BeCu2GeTe3Se (P1)

BeCu2GeTe3Se was modelled from BeCu2GeTe4 (I-4; itself a constructed crystal) by replacing 25% of the Te by Se in an ordered pattern.

Our DFT code relaxed the cell in r2SCAN, with our DFT code's soft PAW datasets, plane waves to 500 eV, Gaussian smearing of 0.02 eV. That geometry also served for G0W0@r2SCAN (VASP). A copy was also relaxed with PBEsol (our DFT code).

Computing times, on virtual CPUs of a shared AMD EPYC server
Method | k-points | One run
r2SCAN (our DFT code) | 6×6×6 | 4.5 min on 1 CPU
PBEsol (our DFT code) | 6×6×6 | 2.6 min on 1 CPU
r2SCAN+D3(BJ) (our DFT code) | 6×6×6 | 2.2 min on 1 CPU
HSE06 (VASP) | 3×3×3 | not given
G0W0@r2SCAN (VASP) | 4×4×4 | not given
One run is the wall time to compute the 8-atom cell from scratch, at fixed geometry with those k-points, plus any analysis of its bands, orbitals and charges, which differs between methods. Semilocal runs correct the energies, forces and stresses of HSE06 (VASP) for a coarse k-mesh, and a single run's time leaves them out.

The G0W0@r2SCAN gap is rough, as its basis and k-mesh aren't fully converged. Spin-orbit coupling is left out of the properties listed below, though the crystal holds Te.

The crystal is triclinic (P1). Its primitive cell in JSON:
{"lattice_angstrom": [[-2.9229, 2.8788, 5.6968], [2.9179, -2.9393, 5.725], [2.9176, 2.9339, -5.7276]], "species": ["Be", "Cu", "Cu", "Ge", "Se", "Te", "Te", "Te"], "fractional": [[0.4788, 0.5093, 0.9995], [0.0069, 0.9808, 0.9981], [0.2465, 0.7438, 0.4773], [0.7654, 0.2639, 0.523], [0.1439, 0.6239, 0.005], [0.3685, 0.3823, 0.5147], [0.623, 0.1413, 0.9976], [0.867, 0.8545, 0.4847]]}

At 0 K, r2SCAN finds no imaginary vibration at the zone centre. Its r2SCAN energy of mixing from BeCu2GeTe4 and BeCu2GeSe4 in the I-4 structure is +13 meV/atom.

Property | Method and value
Band gap (eV) | r2SCAN gives 0.16, G0W0@r2SCAN gives 0.54, PBEsol gives 0.00
Formation energy (eV/atom) | r2SCAN gives −0.256, PBEsol gives −0.176
Volume per atom (Å³) | r2SCAN gives 24.21, PBEsol gives 23.65
Bulk modulus (GPa) | PBEsol gives 62

The hybrid HSE06 in the program VASP disagrees on the band gap, giving 0.87 eV.